Relaxed structures: Fm-3m TiN(100) on Cmcm TiSi2(010)

13 cells of TiN(100) on 9 of TiSi2(010), with [05-1] along [100]; the film is strained by −0.9% and −2.1% in the plane and +0.7% along its normal. The learned potential PET-MAD placed the film on the substrate, for up to three pairs of terminations. DFT then relaxed up to 6 Å on each side of the interface, with the rest of the substrate held and the rest of the film rigid, and the same atoms of each slab alone.

The interface (78 N, 72 Si and 114 Ti atoms), relaxed in r2SCAN+rVV10:
264
Lattice="10.5672 0 0 0 10.6902 0 0 0 38.4" pbc="T T F"
Si 3.518 0.892 7.014
Si 7.04 0.892 7.014
Si 10.563 0.892 7.014
Si 1.759 2.679 7.03
Si 5.282 2.679 7.03
Si 8.804 2.679 7.03
Si 3.518 4.456 7.014
Si 7.04 4.456 7.014
Si 10.563 4.456 7.014
Si 1.759 6.242 7.03
Si 5.282 6.242 7.03
Si 8.804 6.242 7.03
Si 3.518 8.019 7.014
Si 7.04 8.019 7.014
Si 10.563 8.019 7.014
Si 1.759 9.806 7.03
Si 5.282 9.806 7.03
Si 8.804 9.806 7.03
Ti 1.759 0.892 9.044
Ti 5.281 0.892 9.044
Ti 8.803 0.892 9.044
Ti 1.759 4.455 9.044
Ti 5.281 4.455 9.044
Ti 8.803 4.455 9.044
Ti 1.759 8.019 9.044
Ti 5.281 8.019 9.044
Ti 8.803 8.019 9.044
Si 3.52 2.674 9.531
Si 7.042 2.674 9.531
Si 10.564 2.674 9.531
Si 3.52 6.238 9.531
Si 7.042 6.238 9.531
Si 10.564 6.238 9.531
Si 3.52 9.801 9.531
Si 7.042 9.801 9.531
Si 10.564 9.801 9.531
Si 0 0.89 11.149
Si 3.522 0.89 11.149
Si 7.044 0.89 11.149
Si 0 4.454 11.149
Si 3.522 4.454 11.149
Si 7.044 4.454 11.149
Si 0 8.017 11.149
Si 3.522 8.017 11.149
Si 7.044 8.017 11.149
Ti 1.761 2.673 11.768
Ti 5.284 2.673 11.768
Ti 8.806 2.673 11.768
Ti 1.761 6.236 11.768
Ti 5.284 6.236 11.768
Ti 8.806 6.236 11.768
Ti 1.761 9.799 11.768
Ti 5.284 9.799 11.768
Ti 8.806 9.799 11.768
Si 1.741 0.908 13.745
Si 5.279 0.895 13.728
Si 8.815 0.904 13.745
Si 3.514 2.684 13.748
Si 7.054 2.677 13.75
Si 1.756 4.467 13.743
Si 5.282 4.46 13.725
Si 8.81 4.458 13.743
Si 5.275 8.018 13.737
Si 3.504 9.801 13.747
Si 7.045 9.8 13.746
Si -0.001 2.69 13.766
Si 3.509 6.248 13.754
Si 7.048 6.234 13.752
Si 10.562 6.234 13.767
Si 1.736 8.008 13.752
Si 8.807 8.002 13.752
Si 10.557 9.799 13.769
Ti 3.484 0.912 15.712
Ti 7.072 0.909 15.704
Ti 0.006 4.478 15.706
Ti 3.546 4.487 15.694
Ti 7.028 4.457 15.697
Ti 3.461 8.016 15.727
Ti 7.047 7.985 15.719
Ti 10.555 0.944 15.762
Ti 10.532 7.96 15.776
Si 5.265 9.798 16.219
Si 5.284 2.683 16.262
Si 5.271 6.256 16.308
Si 1.685 9.795 16.335
Si 8.789 9.748 16.369
Si 1.788 2.87 16.544
Si 8.841 2.849 16.564
Si 1.744 6.127 16.616
Si 8.786 6.091 16.609
Si 5.242 0.902 17.79
Si 5.277 4.46 17.839
Si 5.294 8.042 17.846
Si 1.757 0.921 17.878
Si 8.808 0.89 17.864
Si 1.687 8.086 18.034
Si 8.695 7.988 18.096
Ti 6.87 9.806 18.284
Ti 3.518 9.938 18.282
Ti 7.024 2.482 18.401
Ti 3.679 2.733 18.424
Ti 6.943 6.087 18.519
Ti 3.566 6.464 18.496
Ti 10.422 9.849 18.481
Ti 0.17 2.671 18.555
Ti 10.502 6.212 18.602
Si 8.764 4.241 18.926
Si 1.971 4.572 18.937
Ti 5.134 0.991 20.508
N 7.123 1.522 20.633
N 4.599 3.033 20.643
N 5.597 9.65 20.61
N 3.092 0.505 20.679
Ti 9.136 1.797 20.748
N 0.572 2.249 20.711
Ti 4.295 5.064 20.739
N 6.347 5.602 20.693
N 3.866 7.106 20.682
Ti 5.897 7.633 20.698
N 9.643 10.433 20.68
Ti 1.086 0.185 20.795
Ti 6.701 3.59 20.795
N 10.392 6.365 20.758
Ti 2.569 2.612 20.862
N 8.724 3.957 20.911
Ti 0.164 4.312 20.886
N 2.203 4.66 20.913
Ti 8.375 6.052 20.906
Ti 1.836 6.762 20.852
N 7.985 8.032 20.92
Ti 10.011 8.384 20.878
N 1.462 8.783 20.884
Ti 3.443 9.124 20.855
Ti 7.658 10.029 20.852
N 5.102 1.006 22.799
Ti 7.106 1.446 22.816
Ti 4.672 3.037 22.846
Ti 5.524 9.664 22.845
N 1.045 0.182 22.87
Ti 3.107 0.57 22.873
N 9.146 1.838 22.853
Ti 0.595 2.241 22.872
N 2.654 2.625 22.896
N 6.698 3.482 22.869
Ti 8.731 3.886 22.939
N 0.206 4.291 22.942
Ti 2.254 4.693 22.938
N 4.282 5.108 22.852
Ti 6.309 5.562 22.88
N 8.337 5.963 22.94
Ti 10.39 6.351 22.913
N 1.853 6.749 22.913
Ti 3.885 7.141 22.865
N 5.91 7.599 22.852
N 9.988 8.418 22.922
Ti 1.451 8.831 22.945
N 3.497 9.217 22.881
N 7.54 10.079 22.88
Ti 9.591 10.47 22.904
Ti 7.92 8.019 22.953
Ti 1.04 0.188 25.004
N 3.073 0.597 25.016
Ti 5.101 1.012 25.016
N 7.125 1.422 24.999
Ti 9.15 1.829 25.003
N 0.622 2.239 25.023
Ti 2.663 2.639 24.997
N 4.689 3.06 25.005
Ti 6.71 3.474 25.002
N 8.746 3.887 25.04
Ti 0.216 4.29 25.035
N 2.251 4.704 25.039
Ti 4.286 5.113 25.013
N 6.309 5.532 25.02
Ti 8.334 5.945 25.027
N 10.38 6.352 25.044
Ti 1.856 6.766 25.021
N 3.879 7.175 25.015
Ti 5.898 7.589 25.017
Ti 9.976 8.417 25.022
Ti 3.48 9.235 24.997
N 5.504 9.649 25.003
Ti 7.532 10.066 24.998
N 9.567 10.469 25.028
N 7.937 8.005 25.051
N 1.444 8.82 25.05
N 1.032 0.186 27.122
N 5.096 1.008 27.122
N 9.161 1.831 27.122
N 2.658 2.653 27.122
N 6.722 3.475 27.122
N 0.219 4.298 27.122
N 4.283 5.12 27.122
N 8.348 5.942 27.122
N 1.845 6.765 27.122
N 5.909 7.587 27.122
N 9.973 8.409 27.122
N 3.47 9.232 27.122
N 7.535 10.054 27.122
Ti 3.063 0.599 27.155
Ti 7.128 1.421 27.155
Ti 0.625 2.244 27.155
Ti 4.689 3.066 27.155
Ti 8.753 3.888 27.155
Ti 2.25 4.711 27.155
Ti 6.315 5.533 27.155
Ti 10.379 6.355 27.155
Ti 3.876 7.178 27.155
Ti 7.94 8 27.155
Ti 1.438 8.822 27.155
Ti 5.502 9.645 27.155
Ti 9.566 10.467 27.155
Ti 1.029 0.185 29.242
Ti 5.093 1.008 29.242
Ti 9.158 1.83 29.242
Ti 2.655 2.652 29.242
Ti 6.719 3.474 29.242
Ti 0.216 4.297 29.242
Ti 4.28 5.119 29.242
Ti 8.345 5.941 29.242
Ti 1.842 6.764 29.242
Ti 5.906 7.586 29.242
Ti 9.97 8.408 29.242
Ti 3.467 9.231 29.242
Ti 7.532 10.053 29.242
N 3.063 0.596 29.264
N 7.127 1.418 29.264
N 0.624 2.24 29.264
N 4.688 3.063 29.264
N 8.753 3.885 29.264
N 2.25 4.707 29.264
N 6.314 5.53 29.264
N 10.378 6.352 29.264
N 3.876 7.174 29.264
N 7.94 7.997 29.264
N 1.437 8.819 29.264
N 5.501 9.641 29.264
N 9.566 10.464 29.264
Ti 3.063 0.596 31.26
Ti 7.127 1.418 31.26
Ti 0.624 2.241 31.26
Ti 4.688 3.063 31.26
Ti 8.753 3.885 31.26
Ti 2.25 4.708 31.26
Ti 6.314 5.53 31.26
Ti 10.378 6.352 31.26
Ti 3.876 7.175 31.26
Ti 7.94 7.997 31.26
Ti 1.437 8.819 31.26
Ti 5.501 9.642 31.26
Ti 9.566 10.464 31.26
N 1.031 0.187 31.46
N 5.095 1.009 31.46
N 9.159 1.831 31.46
N 2.656 2.654 31.46
N 6.721 3.476 31.46
N 0.218 4.298 31.46
N 4.282 5.121 31.46
N 8.346 5.943 31.46
N 1.843 6.765 31.46
N 5.908 7.588 31.46
N 9.972 8.41 31.46
N 3.469 9.232 31.46
N 7.534 10.055 31.46

The strained slab of Fm-3m TiN(100) alone (78 N and 78 Ti atoms), relaxed in r2SCAN+rVV10:
156
Lattice="10.5672 0 0 0 10.6902 0 0 0 24" pbc="T T F"
N 3.023 0.631 6.642
N 7.087 1.453 6.642
N 0.584 2.275 6.642
N 4.649 3.098 6.642
N 8.713 3.92 6.642
N 2.21 4.742 6.642
N 6.274 5.564 6.642
N 10.339 6.387 6.643
N 3.836 7.209 6.642
N 7.9 8.031 6.643
N 1.397 8.854 6.642
N 5.461 9.676 6.642
N 9.526 10.498 6.642
Ti 0.991 0.219 6.827
Ti 5.055 1.042 6.827
Ti 9.119 1.864 6.827
Ti 2.616 2.687 6.827
Ti 6.681 3.509 6.827
Ti 0.178 4.331 6.827
Ti 4.242 5.153 6.827
Ti 8.306 5.976 6.827
Ti 1.804 6.798 6.827
Ti 5.868 7.62 6.827
Ti 9.932 8.443 6.827
Ti 3.429 9.265 6.827
Ti 7.494 10.087 6.827
N 0.991 0.219 8.809
Ti 3.023 0.631 8.848
N 5.055 1.042 8.809
Ti 7.087 1.453 8.848
N 9.119 1.864 8.809
Ti 0.584 2.275 8.848
N 2.616 2.687 8.809
Ti 4.649 3.098 8.847
N 6.681 3.509 8.809
Ti 8.713 3.92 8.848
N 0.178 4.331 8.809
Ti 2.21 4.742 8.847
N 4.242 5.153 8.809
Ti 6.274 5.565 8.848
N 8.307 5.976 8.809
Ti 10.339 6.387 8.848
N 1.804 6.798 8.809
Ti 3.836 7.209 8.847
N 5.868 7.62 8.809
Ti 7.9 8.032 8.847
N 9.932 8.443 8.809
Ti 1.397 8.854 8.848
N 3.429 9.265 8.809
Ti 5.462 9.676 8.848
N 7.494 10.087 8.809
Ti 9.526 10.499 8.847
Ti 0.991 0.219 10.904
Ti 5.056 1.041 10.904
Ti 9.12 1.864 10.904
Ti 2.617 2.686 10.904
Ti 6.681 3.509 10.904
Ti 0.178 4.331 10.904
Ti 4.242 5.153 10.904
Ti 8.307 5.976 10.904
Ti 1.804 6.798 10.904
Ti 5.868 7.62 10.904
Ti 9.933 8.443 10.904
Ti 3.43 9.265 10.904
Ti 7.494 10.087 10.904
N 3.023 0.63 10.973
N 7.088 1.453 10.973
N 0.585 2.275 10.973
N 4.649 3.097 10.973
N 8.713 3.92 10.973
N 2.21 4.742 10.973
N 6.275 5.564 10.973
N 10.339 6.387 10.973
N 3.836 7.209 10.973
N 7.9 8.031 10.973
N 1.397 8.854 10.973
N 5.462 9.676 10.973
N 9.526 10.498 10.973
N 0.992 0.219 13.049
N 5.056 1.041 13.049
N 9.12 1.863 13.049
N 2.617 2.686 13.049
N 6.682 3.508 13.049
N 0.179 4.33 13.049
N 4.243 5.153 13.049
N 8.307 5.975 13.049
N 1.805 6.797 13.049
N 5.869 7.62 13.049
N 9.933 8.442 13.049
N 3.43 9.264 13.049
N 7.495 10.087 13.049
Ti 3.023 0.631 13.082
Ti 7.087 1.454 13.082
Ti 0.584 2.276 13.082
Ti 4.649 3.098 13.082
Ti 8.713 3.921 13.082
Ti 2.21 4.743 13.082
Ti 6.274 5.565 13.082
Ti 10.339 6.388 13.082
Ti 3.836 7.21 13.082
Ti 7.9 8.033 13.082
Ti 1.397 8.855 13.082
Ti 5.462 9.677 13.082
Ti 9.526 10.499 13.082
Ti 0.989 0.218 15.169
N 3.022 0.628 15.191
Ti 5.053 1.04 15.169
N 7.087 1.451 15.191
Ti 9.117 1.862 15.169
N 0.584 2.273 15.191
Ti 2.614 2.685 15.169
N 4.648 3.095 15.191
Ti 6.679 3.507 15.169
N 8.712 3.918 15.191
Ti 0.176 4.329 15.169
N 2.21 4.74 15.191
Ti 4.24 5.152 15.169
N 6.274 5.562 15.191
Ti 8.304 5.974 15.169
N 10.338 6.385 15.191
Ti 1.802 6.796 15.169
N 3.835 7.207 15.191
Ti 5.866 7.619 15.169
N 7.9 8.029 15.191
Ti 9.93 8.441 15.169
N 1.397 8.852 15.191
Ti 3.427 9.263 15.169
N 5.461 9.674 15.191
Ti 7.492 10.086 15.169
N 9.525 10.496 15.191
Ti 3.022 0.629 17.187
Ti 7.087 1.451 17.187
Ti 0.584 2.273 17.187
Ti 4.648 3.096 17.187
Ti 8.712 3.918 17.187
Ti 2.209 4.74 17.187
Ti 6.274 5.563 17.187
Ti 10.338 6.385 17.187
Ti 3.835 7.207 17.187
Ti 7.9 8.03 17.187
Ti 1.397 8.852 17.187
Ti 5.461 9.674 17.187
Ti 9.525 10.497 17.187
N 0.99 0.219 17.387
N 5.055 1.042 17.387
N 9.119 1.864 17.387
N 2.616 2.687 17.387
N 6.68 3.509 17.387
N 0.177 4.331 17.387
N 4.242 5.153 17.387
N 8.306 5.976 17.387
N 1.803 6.798 17.387
N 5.867 7.62 17.387
N 9.932 8.443 17.387
N 3.429 9.265 17.387
N 7.493 10.087 17.387

The interface (78 N, 72 Si and 114 Ti atoms), relaxed in r2SCAN+rVV10:
264
Lattice="10.5672 0 0 0 10.6902 0 0 0 38.4" pbc="T T F"
Si 1.762 0.889 6.855
Si 5.284 0.889 6.855
Si 8.807 0.889 6.855
Si 1.762 4.452 6.855
Si 5.284 4.452 6.855
Si 8.807 4.452 6.855
Si 1.762 8.015 6.855
Si 5.284 8.015 6.855
Si 8.807 8.015 6.855
Ti 0 2.671 7.445
Ti 3.522 2.671 7.445
Ti 7.045 2.671 7.445
Ti 0 6.235 7.445
Ti 3.522 6.235 7.445
Ti 7.045 6.235 7.445
Ti 0 9.798 7.445
Ti 3.522 9.798 7.445
Ti 7.045 9.798 7.445
Si 0.002 0.893 9.398
Si 3.525 0.893 9.398
Si 7.047 0.893 9.398
Si 1.763 2.675 9.419
Si 5.285 2.675 9.419
Si 8.807 2.675 9.419
Si 0.002 4.457 9.398
Si 3.525 4.457 9.398
Si 7.047 4.457 9.398
Si 1.763 6.238 9.419
Si 5.285 6.238 9.419
Si 8.807 6.238 9.419
Si 0.002 8.02 9.398
Si 3.525 8.02 9.398
Si 7.047 8.02 9.398
Si 1.763 9.801 9.419
Si 5.285 9.801 9.419
Si 8.807 9.801 9.419
Ti 1.761 0.891 11.415
Ti 5.284 0.891 11.415
Ti 8.806 0.891 11.415
Ti 1.761 4.454 11.415
Ti 5.284 4.454 11.415
Ti 8.806 4.454 11.415
Ti 1.761 8.018 11.415
Ti 5.284 8.018 11.415
Ti 8.806 8.018 11.415
Si 0 2.673 11.987
Si 3.522 2.673 11.987
Si 7.045 2.673 11.987
Si 0 6.236 11.987
Si 3.522 6.236 11.987
Si 7.045 6.236 11.987
Si 0 9.799 11.987
Si 3.522 9.799 11.987
Si 7.045 9.799 11.987
Si 0 0.891 13.563
Si 3.522 0.891 13.563
Si 7.045 0.891 13.563
Si 0 4.454 13.563
Si 3.522 4.454 13.563
Si 7.045 4.454 13.563
Si 0 8.018 13.563
Si 3.522 8.018 13.563
Si 7.045 8.018 13.563
Ti 1.768 2.653 14.131
Ti 1.761 6.236 14.073
Ti 5.3 6.242 14.126
Ti 8.79 6.23 14.125
Ti 1.755 9.82 14.132
Ti 5.302 2.651 14.189
Ti 8.785 2.652 14.185
Ti 5.305 9.82 14.186
Ti 8.787 9.822 14.189
Si 1.769 4.455 16.027
Si -0.001 6.228 16.034
Si 3.524 6.245 16.035
Si 1.754 8.017 16.028
Si 1.761 0.891 16.149
Si 10.564 2.669 16.13
Si 5.287 4.454 16.125
Si 8.795 4.452 16.144
Si 7.045 6.236 16.148
Si 5.295 8.02 16.146
Si 8.803 8.019 16.125
Si 3.525 9.804 16.131
Si 3.526 2.659 16.155
Si 10.563 9.813 16.154
Si 5.294 0.878 16.278
Si 8.796 0.905 16.277
Si 7.034 2.662 16.28
Si 7.056 9.81 16.28
Ti 0.077 4.465 17.954
Ti 3.508 4.535 17.961
Ti 0.015 7.937 17.96
Ti 3.446 8.007 17.956
Ti 3.473 0.774 18.189
Ti 0.049 1.008 18.185
Ti 6.934 4.507 18.183
Ti 7.157 7.966 18.184
Si 1.761 6.237 18.373
Ti 7.046 0.892 18.545
Si 1.837 2.74 18.454
Si 8.877 6.161 18.473
Si 5.214 6.311 18.476
Si 1.684 9.733 18.455
Si 4.945 2.674 19.099
Si 8.808 3.008 19.098
Si 5.285 9.467 19.098
Si 9.148 9.801 19.099
N 7.047 0.894 20.891
N 2.978 0.114 20.977
Ti 4.981 0.561 20.975
Ti 9.114 1.227 20.977
N 0.55 1.676 20.978
Ti 2.544 2.128 21.046
N 4.636 2.604 20.982
Ti 6.715 2.987 20.977
N 8.737 3.332 20.982
Ti 0.216 3.747 21.011
Ti 4.228 4.674 21.003
N 6.276 5.009 20.979
Ti 8.269 5.45 21.043
Ti 1.764 6.24 21.033
Ti 5.826 7.03 21.043
N 7.819 7.47 20.979
Ti 9.867 7.806 21.004
Ti 3.311 8.733 21.011
N 5.358 9.147 20.982
Ti 7.379 9.492 20.978
N 9.459 9.876 20.982
Ti 0.984 10.353 21.047
N 2.195 4.204 21.057
N 10.319 5.804 21.054
N 3.775 6.676 21.053
N 1.332 8.277 21.057
Ti 2.988 0.084 23.116
N 5.013 0.5 23.074
Ti 7.047 0.895 23.089
N 9.082 1.289 23.074
Ti 0.54 1.706 23.116
N 2.583 2.138 23.102
Ti 4.632 2.553 23.112
N 6.656 2.953 23.075
Ti 8.688 3.337 23.108
N 0.153 3.763 23.091
Ti 2.191 4.19 23.131
N 4.213 4.61 23.09
Ti 6.245 5.001 23.114
N 8.275 5.411 23.103
Ti 10.304 5.809 23.129
N 1.764 6.24 23.117
Ti 3.791 6.671 23.129
N 5.819 7.069 23.103
Ti 7.849 7.478 23.114
N 9.882 7.87 23.09
Ti 1.337 8.29 23.131
N 3.374 8.717 23.091
Ti 5.407 9.143 23.109
N 7.438 9.527 23.076
Ti 9.463 9.926 23.112
N 0.944 10.342 23.102
N 2.983 0.074 25.245
Ti 5.019 0.492 25.213
N 7.047 0.895 25.227
Ti 9.076 1.297 25.212
N 0.544 1.716 25.246
Ti 2.583 2.13 25.208
N 4.614 2.542 25.236
Ti 6.649 2.945 25.212
N 8.675 3.358 25.235
Ti 0.135 3.767 25.22
Ti 4.208 4.591 25.222
N 6.237 5.006 25.246
Ti 8.268 5.411 25.21
Ti 1.764 6.24 25.236
Ti 5.827 7.069 25.21
N 7.858 7.474 25.246
Ti 9.887 7.889 25.221
Ti 3.392 8.713 25.221
N 5.419 9.123 25.235
Ti 7.446 9.535 25.212
N 9.481 9.938 25.236
Ti 0.944 10.35 25.208
N 2.172 4.185 25.258
N 10.3 5.828 25.258
N 3.795 6.652 25.258
N 1.355 8.295 25.258
N 5.016 0.482 27.336
N 9.08 1.304 27.336
N 2.577 2.127 27.336
N 6.641 2.949 27.336
N 0.138 3.771 27.336
N 4.203 4.593 27.336
N 8.267 5.416 27.336
N 1.764 6.238 27.336
N 5.828 7.06 27.336
N 9.893 7.883 27.336
N 3.39 8.705 27.336
N 7.454 9.527 27.336
N 0.951 10.35 27.336
Ti 2.983 0.072 27.37
Ti 7.047 0.895 27.37
Ti 0.544 1.717 27.37
Ti 4.608 2.539 27.37
Ti 8.672 3.362 27.37
Ti 2.17 4.184 27.37
Ti 6.234 5.006 27.37
Ti 10.298 5.829 27.37
Ti 3.795 6.651 27.37
Ti 7.86 7.473 27.37
Ti 1.357 8.296 27.37
Ti 5.421 9.118 27.37
Ti 9.485 9.94 27.37
N 2.982 0.069 29.478
Ti 5.013 0.481 29.456
N 7.046 0.892 29.478
Ti 9.077 1.303 29.456
N 0.543 1.714 29.478
Ti 2.574 2.126 29.456
N 4.608 2.536 29.478
Ti 6.638 2.948 29.456
N 8.672 3.359 29.478
Ti 0.135 3.77 29.456
N 2.169 4.181 29.478
Ti 4.2 4.593 29.456
N 6.233 5.003 29.478
Ti 8.264 5.415 29.456
N 10.298 5.826 29.478
Ti 1.761 6.237 29.456
N 3.795 6.648 29.478
Ti 5.825 7.06 29.456
N 7.859 7.47 29.478
Ti 9.89 7.882 29.456
N 1.356 8.293 29.478
Ti 3.387 8.704 29.456
N 5.421 9.115 29.478
Ti 7.451 9.527 29.456
N 9.485 9.937 29.478
Ti 0.948 10.349 29.456
Ti 2.982 0.07 31.474
Ti 7.046 0.892 31.474
Ti 0.543 1.714 31.474
Ti 4.608 2.537 31.474
Ti 8.672 3.359 31.474
Ti 2.169 4.181 31.474
Ti 6.233 5.004 31.474
Ti 10.298 5.826 31.474
Ti 3.795 6.648 31.474
Ti 7.859 7.471 31.474
Ti 1.356 8.293 31.474
Ti 5.421 9.115 31.474
Ti 9.485 9.938 31.474
N 5.014 0.483 31.674
N 9.079 1.305 31.674
N 2.576 2.127 31.674
N 6.64 2.95 31.674
N 0.137 3.772 31.674
N 4.201 4.594 31.674
N 8.266 5.417 31.674
N 1.763 6.239 31.674
N 5.827 7.061 31.674
N 9.891 7.884 31.674
N 3.389 8.706 31.674
N 7.453 9.528 31.674
N 0.95 10.351 31.674

The interface (78 N, 72 Si and 114 Ti atoms), relaxed in r2SCAN+rVV10:
264
Lattice="10.5672 0 0 0 10.6902 0 0 0 38.4" pbc="T T F"
Ti 3.519 0.891 6.84
Ti 7.042 0.891 6.84
Ti 10.564 0.891 6.84
Ti 3.519 4.454 6.84
Ti 7.042 4.454 6.84
Ti 10.564 4.454 6.84
Ti 3.519 8.017 6.84
Ti 7.042 8.017 6.84
Ti 10.564 8.017 6.84
Si 1.758 2.673 7.022
Si 5.28 2.673 7.022
Si 8.803 2.673 7.022
Si 1.758 6.236 7.022
Si 5.28 6.236 7.022
Si 8.803 6.236 7.022
Si 1.758 9.8 7.022
Si 5.28 9.8 7.022
Si 8.803 9.8 7.022
Si 1.76 0.889 8.751
Si 5.283 0.889 8.751
Si 8.805 0.889 8.751
Si 1.76 4.453 8.751
Si 5.283 4.453 8.751
Si 8.805 4.453 8.751
Si 1.76 8.016 8.751
Si 5.283 8.016 8.751
Si 8.805 8.016 8.751
Ti 0.001 2.67 9.419
Ti 3.523 2.67 9.419
Ti 7.045 2.67 9.419
Ti 0.001 6.234 9.419
Ti 3.523 6.234 9.419
Ti 7.045 6.234 9.419
Ti 0.001 9.797 9.419
Ti 3.523 9.797 9.419
Ti 7.045 9.797 9.419
Si 0 0.891 11.372
Si 3.522 0.891 11.372
Si 7.045 0.891 11.372
Si 1.761 2.673 11.38
Si 5.284 2.673 11.38
Si 8.806 2.673 11.38
Si 0 4.454 11.372
Si 3.522 4.454 11.372
Si 7.045 4.454 11.372
Si 1.761 6.236 11.38
Si 5.284 6.236 11.38
Si 8.806 6.236 11.38
Si 0 8.018 11.372
Si 3.522 8.018 11.372
Si 7.045 8.018 11.372
Si 1.761 9.799 11.38
Si 5.284 9.799 11.38
Si 8.806 9.799 11.38
Ti 1.761 0.891 13.359
Ti 5.284 0.891 13.359
Ti 8.806 0.891 13.359
Ti 1.761 4.454 13.359
Ti 5.284 4.454 13.359
Ti 8.806 4.454 13.359
Ti 1.761 8.018 13.359
Ti 5.284 8.018 13.359
Ti 8.806 8.018 13.359
Si 3.521 2.684 13.938
Si 7.049 2.666 13.936
Si 10.562 2.673 13.934
Si 3.524 6.225 13.937
Si 7.05 6.236 13.933
Si 10.564 6.242 13.935
Si 3.523 9.799 13.936
Si 7.047 9.796 13.953
Si 10.565 9.803 13.953
Si 3.515 0.891 15.53
Si 7.048 4.448 15.528
Si 10.566 4.462 15.527
Si 3.53 8.018 15.53
Si 7.045 0.882 15.555
Si 10.554 0.898 15.553
Si 3.523 4.454 15.58
Si 0.001 8.027 15.554
Si 7.059 8.012 15.552
Ti 1.742 2.687 16.06
Ti 5.275 2.654 16.058
Ti 8.789 2.686 16.145
Ti 5.304 6.224 16.055
Ti 8.825 6.224 16.14
Ti 1.771 6.254 16.055
Ti 1.771 9.816 16.142
Ti 5.275 9.783 16.144
Ti 8.807 9.8 16.201
Si 5.255 0.901 18.131
Si 1.732 0.967 18.12
Si 6.961 2.647 18.15
Si 3.457 2.679 18.082
Si 5.274 4.396 18.052
Si 1.776 4.517 18.059
Si 3.591 6.229 18.075
Si 7.039 6.215 18.149
Si 0.085 6.263 18.143
Si 5.312 7.942 18.117
Si 1.789 8.005 18.129
Si 8.812 0.924 18.192
Si 0.007 2.696 18.153
Si 8.808 4.457 18.202
Si 8.804 7.985 18.192
Si 0.037 9.796 18.199
Si 3.522 9.801 18.205
Si 7.012 9.805 18.2
Ti 3.538 4.449 20.199
Ti 10.012 3.62 20.75
Ti 7.637 5.272 20.717
Ti 2.724 8.597 20.731
Ti 4.364 0.301 20.795
Ti 8.421 1.148 20.905
Ti 1.918 1.996 20.887
N 3.945 2.409 20.919
Ti 5.969 2.803 20.886
N 1.531 4.044 20.916
N 5.552 4.851 20.916
Ti 1.113 6.095 20.885
N 3.138 6.489 20.917
Ti 5.167 6.901 20.888
Ti 9.226 7.746 20.902
Ti 6.807 9.385 20.902
Ti 0.279 10.202 20.903
N 6.399 0.743 20.97
N 10.449 1.557 20.973
N 8.02 3.199 20.961
N 9.628 5.696 20.96
N 7.202 7.338 20.971
N 0.687 8.155 20.968
N 4.776 8.975 20.962
N 8.825 9.793 20.979
N 2.308 10.61 20.961
N 4.351 0.345 22.967
Ti 6.367 0.747 23.023
N 8.417 1.162 23.005
Ti 10.45 1.594 23.023
N 1.917 1.985 22.977
Ti 3.939 2.425 22.996
N 5.977 2.805 22.979
Ti 8.016 3.226 23.015
N 10.053 3.63 22.965
Ti 1.537 4.049 22.988
N 3.542 4.449 23.042
Ti 5.547 4.848 22.986
N 7.597 5.266 22.966
Ti 9.632 5.673 23.013
N 1.105 6.091 22.977
Ti 3.144 6.475 22.993
N 5.166 6.909 22.977
Ti 7.202 7.3 23.023
N 9.235 7.734 23.003
Ti 0.722 8.149 23.02
N 2.733 8.551 22.967
Ti 4.752 8.97 23.015
N 6.79 9.379 23.006
N 0.293 10.206 23.007
Ti 2.329 10.61 23.015
Ti 8.826 9.792 23.051
Ti 4.35 0.335 25.133
Ti 8.419 1.165 25.127
Ti 1.92 1.986 25.112
N 3.95 2.394 25.149
Ti 5.976 2.808 25.112
Ti 10.042 3.632 25.138
N 1.511 4.035 25.147
N 5.573 4.861 25.147
Ti 7.609 5.263 25.143
Ti 1.108 6.089 25.111
N 3.133 6.502 25.148
Ti 5.163 6.909 25.112
Ti 9.231 7.73 25.127
Ti 2.733 8.56 25.142
Ti 6.787 9.381 25.128
Ti 0.296 10.204 25.127
N 6.387 0.747 25.158
N 10.451 1.57 25.158
N 8.013 3.218 25.154
Ti 3.541 4.448 25.169
N 9.637 5.678 25.153
N 7.199 7.325 25.157
N 0.697 8.148 25.156
N 4.757 8.971 25.154
N 8.825 9.793 25.169
N 2.325 10.614 25.155
N 4.356 0.336 27.249
N 8.42 1.158 27.249
N 1.917 1.981 27.249
N 5.981 2.803 27.249
N 10.046 3.625 27.249
N 3.543 4.448 27.249
N 7.607 5.27 27.249
N 1.104 6.092 27.249
N 5.168 6.915 27.249
N 9.233 7.737 27.249
N 2.73 8.559 27.249
N 6.794 9.382 27.249
N 0.291 10.204 27.249
Ti 6.387 0.749 27.282
Ti 10.451 1.571 27.282
Ti 3.948 2.393 27.282
Ti 8.013 3.216 27.282
Ti 1.51 4.038 27.282
Ti 5.574 4.86 27.282
Ti 9.638 5.683 27.282
Ti 3.135 6.505 27.282
Ti 7.2 7.327 27.282
Ti 0.697 8.15 27.282
Ti 4.761 8.972 27.282
Ti 8.825 9.794 27.282
Ti 2.323 10.617 27.282
Ti 4.353 0.335 29.368
N 6.386 0.746 29.39
Ti 8.417 1.157 29.368
N 10.451 1.568 29.39
Ti 1.914 1.98 29.368
N 3.948 2.39 29.39
Ti 5.978 2.802 29.368
N 8.012 3.213 29.39
Ti 10.043 3.624 29.368
N 1.509 4.035 29.39
Ti 3.54 4.447 29.368
N 5.574 4.857 29.39
Ti 7.604 5.269 29.368
N 9.638 5.68 29.39
Ti 1.101 6.091 29.368
N 3.135 6.502 29.39
Ti 5.165 6.914 29.368
N 7.199 7.324 29.39
Ti 9.23 7.736 29.368
N 0.696 8.147 29.39
Ti 2.727 8.558 29.368
N 4.761 8.969 29.39
Ti 6.791 9.381 29.368
N 8.825 9.791 29.39
Ti 0.288 10.203 29.368
N 2.322 10.614 29.39
Ti 6.386 0.746 31.386
Ti 10.451 1.568 31.386
Ti 3.948 2.391 31.386
Ti 8.012 3.213 31.386
Ti 1.509 4.035 31.386
Ti 5.573 4.858 31.386
Ti 9.638 5.68 31.386
Ti 3.135 6.502 31.386
Ti 7.199 7.325 31.386
Ti 0.696 8.147 31.386
Ti 4.761 8.969 31.386
Ti 8.825 9.792 31.386
Ti 2.322 10.614 31.386
N 4.354 0.337 31.586
N 8.419 1.159 31.586
N 1.916 1.981 31.586
N 5.98 2.804 31.586
N 10.044 3.626 31.586
N 3.541 4.448 31.586
N 7.606 5.271 31.586
N 1.103 6.093 31.586
N 5.167 6.915 31.586
N 9.231 7.738 31.586
N 2.728 8.56 31.586
N 6.793 9.382 31.586
N 0.29 10.205 31.586
